Relaxed structures: P6222 NbGe2(10-10) on Fm-3m CaS(100)

3 cells of NbGe2(10-10) on 6 of CaS(100), with [1-21-3] along [011]; the film is strained by +1.0% and −4.7% in the plane and +1.1% along its normal. The learned potential PET-MAD placed the film on the substrate, for up to three pairs of terminations. DFT then relaxed up to 6 Å on each side of the interface, with the rest of the substrate held and the rest of the film rigid, and the same atoms of each slab alone.

The interface (42 Ca, 54 Ge, 27 Nb and 42 S atoms), relaxed in r2SCAN+rVV10:
165
Lattice="8.0386 0 0 0 12.0579 0 0 0 44.8" pbc="T T F"
S 2.013 2.008 6.626
S 6.032 2.008 6.626
S 2.013 6.027 6.626
S 6.032 6.027 6.626
S 2.013 10.046 6.626
S 6.032 10.046 6.626
Ca 0.003 4.017 6.707
Ca 4.023 4.017 6.707
Ca 0.003 8.036 6.707
Ca 4.023 8.036 6.707
Ca 0.003 12.055 6.707
Ca 4.023 12.055 6.707
S 0 -0.001 9.5
S 4.02 -0.001 9.5
Ca 2.012 2.009 9.466
Ca 6.031 2.009 9.466
S 0 4.019 9.5
S 4.02 4.019 9.5
Ca 2.012 6.028 9.466
Ca 6.031 6.028 9.466
S 0 8.038 9.5
S 4.02 8.038 9.5
Ca 2.012 10.047 9.466
Ca 6.031 10.047 9.466
Ca 0 0 12.323
Ca 4.019 0 12.323
S 2.01 2.01 12.323
S 6.029 2.01 12.323
Ca 0 4.019 12.323
Ca 4.019 4.019 12.323
S 2.01 6.029 12.323
S 6.029 6.029 12.323
Ca 0 8.039 12.323
Ca 4.019 8.039 12.323
S 2.01 10.048 12.323
S 6.029 10.048 12.323
S 0 0 15.165
S 4.019 0 15.165
Ca 2.01 2.01 15.165
Ca 6.029 2.01 15.165
S 0 4.019 15.165
S 4.019 4.019 15.165
Ca 2.01 6.029 15.165
Ca 6.029 6.029 15.165
S 0 8.039 15.165
S 4.019 8.039 15.165
Ca 2.01 10.048 15.165
Ca 6.029 10.048 15.165
Ca 0 0 18.007
Ca 4.019 0 18.007
S 2.01 2.01 18.007
S 6.029 2.01 18.007
Ca 0 4.019 18.007
Ca 4.019 4.019 18.007
S 2.01 6.029 18.007
S 6.029 6.029 18.007
Ca 0 8.039 18.007
Ca 4.019 8.039 18.007
S 2.01 10.048 18.007
S 6.029 10.048 18.007
S 0.019 4.024 20.839
Ca 2.029 6.03 20.8
Ca 6.033 6.033 20.804
S -0.001 8.037 20.832
S 4.018 8.037 20.79
Ca 2.004 10.041 20.804
Ca 6.007 10.044 20.8
S 8.017 12.05 20.837
S 4.013 0.042 20.913
Ca 1.989 2.01 20.886
Ca 6.047 2.007 20.886
S 4.024 3.974 20.912
S 6.07 6.09 23.517
S 1.965 9.983 23.517
Ca 0.002 4.228 23.636
S 2.163 5.997 23.603
Ca 4.017 8.036 23.586
S 5.874 10.073 23.603
Ca 8.032 11.844 23.631
Ca 8.037 8.035 23.738
Ca 4.17 4.021 23.81
Ca 3.866 12.049 23.816
S 1.802 2.009 23.859
S 6.233 2.005 23.866
Nb 0.008 2.001 25.991
Nb 2.522 6.078 26.081
Nb 5.522 9.985 26.081
Ge 5.042 5.517 26.545
Ge 3.002 10.54 26.546
Ge 0.096 6.606 26.564
Ge 7.948 9.45 26.562
Ge 2.42 1.54 26.777
Ge 5.631 2.457 26.781
Ge 4.022 8.031 26.913
Ge 1.289 4.041 27.127
Ge 6.759 12.02 27.121
Nb 4.307 0.328 28.105
Nb 3.739 3.677 28.108
Nb 6.913 4.381 28.101
Nb 6.421 7.719 28.127
Nb 1.624 8.342 28.125
Nb 1.132 11.681 28.103
Ge 0.004 2.002 28.797
Ge 2.691 6.033 28.841
Ge 5.354 10.029 28.841
Ge 2.458 1.652 29.544
Ge 5.587 2.351 29.545
Ge 5.12 5.703 29.507
Ge 0.233 6.369 29.51
Ge 7.812 9.693 29.51
Ge 2.925 10.358 29.506
Nb 1.335 4.012 30.186
Nb 6.71 12.051 30.186
Nb 4.023 8.032 30.267
Ge 4.224 0.293 30.967
Ge 3.821 3.71 30.968
Ge 6.892 4.336 30.954
Ge 6.517 7.718 30.97
Ge 1.528 8.344 30.969
Ge 1.153 11.725 30.955
Ge 0.004 2.002 31.627
Ge 2.684 6.022 31.627
Ge 5.363 10.041 31.627
Nb 2.483 1.672 32.414
Nb 5.563 2.331 32.412
Nb 5.162 5.691 32.414
Nb 0.204 6.351 32.412
Nb 7.842 9.71 32.414
Nb 2.884 10.37 32.412
Ge 1.347 4.014 33.178
Ge 4.027 8.033 33.178
Ge 6.706 12.052 33.178
Ge 4.238 0.325 33.899
Ge 3.814 3.682 33.902
Ge 6.918 4.345 33.899
Ge 6.493 7.701 33.902
Ge 1.558 8.364 33.899
Ge 1.134 11.721 33.902
Nb 0.003 2.004 34.5
Nb 2.682 6.023 34.5
Nb 5.362 10.042 34.5
Ge 2.471 1.751 35.345
Ge 5.579 2.255 35.35
Ge 5.151 5.77 35.345
Ge 0.22 6.274 35.35
Ge 7.83 9.79 35.345
Ge 2.899 10.293 35.35
Ge 1.344 4.012 36.205
Ge 4.023 8.031 36.205
Ge 6.703 12.051 36.205
Nb 4.18 0.256 36.701
Nb 3.867 3.75 36.701
Nb 6.859 4.275 36.701
Nb 6.546 7.769 36.701
Nb 1.5 8.295 36.701
Nb 1.187 11.788 36.701
Ge 0.004 2.001 37.468
Ge 2.683 6.021 37.468
Ge 5.363 10.04 37.468
Ge 2.536 1.955 38.214
Ge 5.511 2.054 38.216
Ge 5.215 5.974 38.214
Ge 0.152 6.073 38.216
Ge 7.895 9.993 38.214
Ge 2.832 10.093 38.216

The strained slab of P6222 NbGe2(10-10) alone (54 Ge and 27 Nb atoms), relaxed in r2SCAN+rVV10:
81
Lattice="8.0386 0 0 0 12.0579 0 0 0 25.6" pbc="T T F"
Nb 0.009 2.003 6.802
Nb 2.688 6.022 6.802
Nb 5.368 10.041 6.802
Ge 2.497 1.402 7.024
Ge 5.56 2.607 7.022
Ge 5.176 5.421 7.024
Ge 0.201 6.626 7.022
Ge 7.856 9.441 7.024
Ge 2.881 10.646 7.022
Ge 1.347 4.014 7.833
Ge 4.027 8.033 7.833
Ge 6.706 12.052 7.833
Nb 4.265 0.317 8.693
Nb 3.789 3.688 8.692
Nb 6.944 4.336 8.693
Nb 6.469 7.707 8.692
Nb 1.585 8.355 8.693
Nb 1.11 11.727 8.692
Ge 0.007 2.002 9.448
Ge 2.686 6.021 9.448
Ge 5.366 10.04 9.448
Ge 2.456 1.662 10.069
Ge 5.597 2.342 10.069
Ge 5.136 5.682 10.069
Ge 0.238 6.361 10.069
Ge 7.815 9.701 10.069
Ge 2.918 10.381 10.069
Nb 1.346 4.011 10.806
Nb 4.026 8.031 10.806
Nb 6.705 12.05 10.806
Ge 4.211 0.31 11.54
Ge 3.839 3.692 11.54
Ge 6.891 4.329 11.54
Ge 6.519 7.711 11.54
Ge 1.532 8.349 11.54
Ge 1.16 11.731 11.54
Ge 0.006 2.002 12.215
Ge 2.686 6.021 12.215
Ge 5.365 10.04 12.215
Nb 2.485 1.671 13.002
Nb 5.565 2.33 13
Nb 5.164 5.69 13.002
Nb 0.206 6.35 13
Nb 7.844 9.709 13.002
Nb 2.885 10.369 13
Ge 1.349 4.013 13.766
Ge 4.028 8.032 13.766
Ge 6.708 12.051 13.766
Ge 4.24 0.324 14.487
Ge 3.815 3.681 14.49
Ge 6.919 4.344 14.487
Ge 6.495 7.7 14.49
Ge 1.56 8.363 14.487
Ge 1.136 11.72 14.49
Nb 0.004 2.003 15.088
Nb 2.684 6.022 15.088
Nb 5.363 10.041 15.088
Ge 2.473 1.75 15.933
Ge 5.58 2.254 15.938
Ge 5.152 5.769 15.933
Ge 0.221 6.273 15.938
Ge 7.832 9.789 15.933
Ge 2.901 10.292 15.938
Ge 1.345 4.011 16.793
Ge 4.025 8.03 16.793
Ge 6.705 12.05 16.793
Nb 4.181 0.255 17.289
Nb 3.868 3.749 17.289
Nb 6.861 4.274 17.289
Nb 6.548 7.768 17.289
Nb 1.502 8.294 17.289
Nb 1.189 11.787 17.289
Ge 0.005 2 18.056
Ge 2.685 6.02 18.056
Ge 5.364 10.039 18.056
Ge 2.537 1.954 18.803
Ge 5.513 2.053 18.804
Ge 5.217 5.973 18.803
Ge 0.154 6.072 18.804
Ge 7.896 9.992 18.803
Ge 2.833 10.092 18.804

The interface (42 Ca, 54 Ge, 27 Nb and 42 S atoms), relaxed in r2SCAN+rVV10:
165
Lattice="8.0386 0 0 0 12.0579 0 0 0 44.8" pbc="T T F"
S 2.013 2.008 6.73
S 6.032 2.008 6.73
S 2.013 6.027 6.73
S 6.032 6.027 6.73
S 2.013 10.046 6.73
S 6.032 10.046 6.73
Ca 0.003 4.017 6.812
Ca 4.023 4.017 6.812
Ca 0.003 8.036 6.812
Ca 4.023 8.036 6.812
Ca 0.003 12.055 6.812
Ca 4.023 12.055 6.812
S 0 -0.001 9.605
S 4.02 -0.001 9.605
Ca 2.012 2.009 9.57
Ca 6.031 2.009 9.57
S 0 4.019 9.605
S 4.02 4.019 9.605
Ca 2.012 6.028 9.57
Ca 6.031 6.028 9.57
S 0 8.038 9.605
S 4.02 8.038 9.605
Ca 2.012 10.047 9.57
Ca 6.031 10.047 9.57
Ca 0 0 12.428
Ca 4.019 0 12.428
S 2.01 2.01 12.428
S 6.029 2.01 12.428
Ca 0 4.019 12.428
Ca 4.019 4.019 12.428
S 2.01 6.029 12.428
S 6.029 6.029 12.428
Ca 0 8.039 12.428
Ca 4.019 8.039 12.428
S 2.01 10.048 12.428
S 6.029 10.048 12.428
S 0 0 15.27
S 4.019 0 15.27
Ca 2.01 2.01 15.27
Ca 6.029 2.01 15.27
S 0 4.019 15.27
S 4.019 4.019 15.27
Ca 2.01 6.029 15.27
Ca 6.029 6.029 15.27
S 0 8.039 15.27
S 4.019 8.039 15.27
Ca 2.01 10.048 15.27
Ca 6.029 10.048 15.27
Ca 0 0 18.112
Ca 4.019 0 18.112
S 2.01 2.01 18.112
S 6.029 2.01 18.112
Ca 0 4.019 18.112
Ca 4.019 4.019 18.112
S 2.01 6.029 18.112
S 6.029 6.029 18.112
Ca 0 8.039 18.112
Ca 4.019 8.039 18.112
S 2.01 10.048 18.112
S 6.029 10.048 18.112
Ca 2.022 2.014 20.914
Ca 6.043 2.021 20.928
S 0.007 4.048 20.944
Ca 2.02 6.038 20.928
Ca 6.024 6.022 20.93
Ca 1.996 10.037 20.932
Ca 6.016 10.044 20.921
S 0 12.054 20.912
S 4.019 12.055 20.943
S 4.033 4.035 20.989
S 4.008 8.027 20.995
S 8.034 8.016 20.956
S 1.999 1.995 23.631
Ca 8.036 0.008 23.717
S 6.029 10.062 23.652
Ca 4.019 0.015 23.785
S 6.114 2.041 23.752
Ca 0.107 3.983 23.783
S 6.027 5.979 23.807
S 2.022 6.079 23.799
Ca 7.936 8.07 23.809
S 1.932 10.02 23.784
Ca 4.02 3.927 23.904
Ca 4.027 8.113 23.912
Ge 6.306 5.612 26.226
Ge 1.859 6.468 26.216
Ge 1.177 9.704 26.239
Ge 6.983 2.37 26.255
Ge 3.7 1.672 26.364
Ge 4.519 10.427 26.387
Ge 0.08 0.006 26.839
Ge 2.725 4.092 26.905
Ge 5.462 7.998 26.901
Nb 0.233 4.421 27.585
Nb 7.949 7.664 27.589
Nb 5.681 0.374 27.74
Nb 5.163 3.692 27.719
Nb 3.019 8.401 27.698
Nb 2.518 11.704 27.731
Ge 1.421 2.058 28.257
Ge 6.773 10.022 28.278
Ge 4.093 6.048 28.404
Ge 3.846 1.695 29.108
Ge 7.008 2.38 29.105
Ge 6.549 5.71 29.112
Ge 1.637 6.375 29.111
Ge 1.19 9.704 29.109
Ge 4.343 10.389 29.114
Nb 0.079 0.013 29.72
Nb 2.743 4.034 29.806
Nb 5.446 8.051 29.809
Ge 5.638 0.32 30.52
Ge 5.232 3.734 30.522
Ge 0.268 4.336 30.5
Ge 7.922 7.748 30.503
Ge 2.958 8.349 30.52
Ge 2.556 11.767 30.519
Ge 1.414 2.012 31.172
Ge 4.097 6.042 31.179
Ge 6.78 10.075 31.173
Nb 3.896 1.692 31.983
Nb 6.976 2.352 31.98
Nb 6.575 5.712 31.983
Nb 1.617 6.371 31.98
Nb 1.216 9.731 31.983
Nb 4.297 10.39 31.98
Ge 0.079 0.016 32.71
Ge 2.758 4.035 32.71
Ge 5.438 8.055 32.71
Ge 5.644 0.359 33.468
Ge 5.232 3.688 33.469
Ge 0.285 4.378 33.468
Ge 7.912 7.708 33.469
Ge 2.964 8.398 33.468
Ge 2.553 11.727 33.469
Nb 1.416 2.023 34.09
Nb 4.096 6.043 34.09
Nb 6.775 10.062 34.09
Ge 3.866 1.724 34.939
Ge 7.006 2.326 34.943
Ge 6.545 5.743 34.939
Ge 1.647 6.345 34.943
Ge 1.187 9.762 34.939
Ge 4.327 10.364 34.943
Ge 0.074 0.014 35.462
Ge 2.753 4.033 35.462
Ge 5.433 8.052 35.462
Nb 5.642 0.342 36.298
Nb 5.222 3.706 36.295
Nb 0.283 4.361 36.298
Nb 7.902 7.725 36.295
Nb 2.963 8.38 36.298
Nb 2.543 11.745 36.295
Ge 1.42 2.029 37.156
Ge 4.1 6.048 37.156
Ge 6.779 10.068 37.156
Ge 6.831 2.271 37.941
Ge 1.472 6.29 37.941
Ge 4.152 10.309 37.941
Ge 4.056 1.78 37.95
Ge 6.736 5.8 37.95
Ge 1.377 9.819 37.95
Nb 0.083 0.016 38.137
Nb 2.762 4.036 38.137
Nb 5.442 8.055 38.137

The strained slab of P6222 NbGe2(10-10) alone (54 Ge and 27 Nb atoms), relaxed in r2SCAN+rVV10:
81
Lattice="8.0386 0 0 0 12.0579 0 0 0 25.6" pbc="T T F"
Ge 3.751 1.695 6.816
Ge 7.119 2.345 6.813
Ge 6.431 5.714 6.816
Ge 1.76 6.364 6.813
Ge 1.071 9.734 6.816
Ge 4.439 10.384 6.813
Ge 0.077 0.011 7.475
Ge 2.756 4.03 7.475
Ge 5.436 8.05 7.475
Nb 5.651 0.364 8.281
Nb 5.221 3.676 8.28
Nb 0.292 4.383 8.281
Nb 7.901 7.695 8.28
Nb 2.971 8.402 8.281
Nb 2.542 11.714 8.28
Ge 1.417 2.02 8.863
Ge 4.096 6.039 8.863
Ge 6.776 10.059 8.863
Ge 3.852 1.702 9.659
Ge 7.02 2.337 9.659
Ge 6.531 5.721 9.659
Ge 1.661 6.356 9.659
Ge 1.173 9.741 9.659
Ge 4.34 10.376 9.659
Nb 0.077 0.011 10.418
Nb 2.757 4.03 10.418
Nb 5.436 8.049 10.418
Ge 5.625 0.313 11.109
Ge 5.246 3.725 11.109
Ge 0.266 4.333 11.109
Ge 7.926 7.744 11.109
Ge 2.946 8.352 11.109
Ge 2.566 11.763 11.109
Ge 1.417 2.02 11.77
Ge 4.096 6.04 11.77
Ge 6.776 10.059 11.77
Nb 3.895 1.689 12.588
Nb 6.976 2.348 12.585
Nb 6.575 5.708 12.588
Nb 1.617 6.367 12.585
Nb 1.216 9.727 12.588
Nb 4.296 10.387 12.585
Ge 0.078 0.012 13.315
Ge 2.757 4.032 13.315
Ge 5.437 8.051 13.315
Ge 5.643 0.355 14.073
Ge 5.232 3.685 14.074
Ge 0.284 4.375 14.073
Ge 7.911 7.704 14.074
Ge 2.963 8.394 14.073
Ge 2.552 11.723 14.074
Nb 1.415 2.02 14.695
Nb 4.095 6.039 14.695
Nb 6.774 10.058 14.695
Ge 3.865 1.72 15.545
Ge 7.005 2.322 15.548
Ge 6.545 5.739 15.545
Ge 1.647 6.341 15.548
Ge 1.186 9.759 15.545
Ge 4.326 10.36 15.548
Ge 0.073 0.01 16.067
Ge 2.752 4.029 16.067
Ge 5.432 8.049 16.067
Nb 5.641 0.338 16.904
Nb 5.221 3.702 16.901
Nb 0.282 4.357 16.904
Nb 7.901 7.722 16.901
Nb 2.962 8.377 16.904
Nb 2.542 11.741 16.901
Ge 1.419 2.025 17.761
Ge 4.099 6.045 17.761
Ge 6.778 10.064 17.761
Ge 6.83 2.267 18.546
Ge 1.471 6.286 18.546
Ge 4.151 10.305 18.546
Ge 4.056 1.777 18.555
Ge 6.735 5.796 18.555
Ge 1.376 9.815 18.555
Nb 0.082 0.013 18.742
Nb 2.761 4.032 18.742
Nb 5.441 8.051 18.742
